Relaxed crystal structures

Ta5NiGe2 (I4/mcm), relaxed in r2SCAN:
{"group": "I4/mcm", "cell": {"a": 10.069, "c": 5.064}, "sites": [["Ta", "4b", 0, 0.5, 0.25], ["Ta", "16k", 0.0746, 0.2158, 0], ["Ni", "4a", 0, 0, 0.25], ["Ge", "8h", 0.1649, 0.6649, 0]]}

Ta5NiSi2 (I4/mcm), relaxed in r2SCAN:
{"group": "I4/mcm", "cell": {"a": 9.962, "c": 5.04}, "sites": [["Ta", "4b", 0, 0.5, 0.25], ["Ta", "16k", 0.0759, 0.2172, 0], ["Ni", "4a", 0, 0, 0.25], ["Si", "8h", 0.1636, 0.6636, 0]]}

Ta5NiGa2 (I4/mcm), relaxed in r2SCAN:
{"group": "I4/mcm", "cell": {"a": 10.154, "c": 5}, "sites": [["Ta", "4b", 0, 0.5, 0.25], ["Ta", "16k", 0.0752, 0.2154, 0], ["Ni", "4a", 0, 0, 0.25], ["Ga", "8h", 0.165, 0.665, 0]]}

Ta5NiGaP (Fmmm), no spin, relaxed in r2SCAN:
{"group": "Fmmm", "cell": {"a": 13.984, "b": 14.162, "c": 5.057}, "sites": [["Ta", "8i", 0, 0, 0.249], ["Ta", "16o", 0.1056, 0.1748, 0], ["Ta", "16o", 0.3168, 0.102, 0], ["Ni", "8f", 0.25, 0.25, 0.25], ["P", "8g", 0.1624, 0, 0], ["Ga", "8h", 0, 0.3336, 0]]}

Ta5Ni2Ge (Fmmm), no spin, relaxed in r2SCAN:
{"group": "Fmmm", "cell": {"a": 13.829, "b": 14.43, "c": 5.022}, "sites": [["Ta", "8i", 0, 0, 0.2459], ["Ta", "16o", 0.1036, 0.1766, 0], ["Ta", "16o", 0.3145, 0.1029, 0], ["Ni", "8f", 0.25, 0.25, 0.25], ["Ni", "8g", 0.1694, 0, 0], ["Ge", "8h", 0, 0.3361, 0]]}

Ta5NiAl2 (I4/mcm), relaxed in r2SCAN:
{"group": "I4/mcm", "cell": {"a": 10.261, "c": 4.966}, "sites": [["Ta", "4b", 0, 0.5, 0.25], ["Ta", "16k", 0.0734, 0.214, 0], ["Ni", "4a", 0, 0, 0.25], ["Al", "8h", 0.1665, 0.6665, 0]]}

Ta6NiGe (Pm-3), no spin, relaxed in r2SCAN:
{"group": "Pm-3", "cell": {"a": 5.11}, "sites": [["Ni", "1a", 0, 0, 0], ["Ge", "1b", 0.5, 0.5, 0.5], ["Ta", "6f", 0.2475, 0, 0.5]]}

Ta10Ni3Ge3 (Fmm2), relaxed in r2SCAN:
{"group": "Fmm2", "cell": {"a": 14.308, "b": 5.048, "c": 14.04}, "sites": [["Ta", "8c", 0, 0.2482, 0], ["Ta", "8d", 0.1778, 0, 0.1009], ["Ta", "8d", 0.1775, 0, 0.8918], ["Ta", "8d", 0.1034, 0, 0.3118], ["Ta", "8d", 0.1025, 0, 0.6764], ["Ni", "8b", 0.25, 0.25, 0.2458], ["Ni", "4a", 0, 0, 0.1629], ["Ge", "4a", 0, 0, 0.8322], ["Ge", "8d", 0.3354, 0, -0.0051]]}
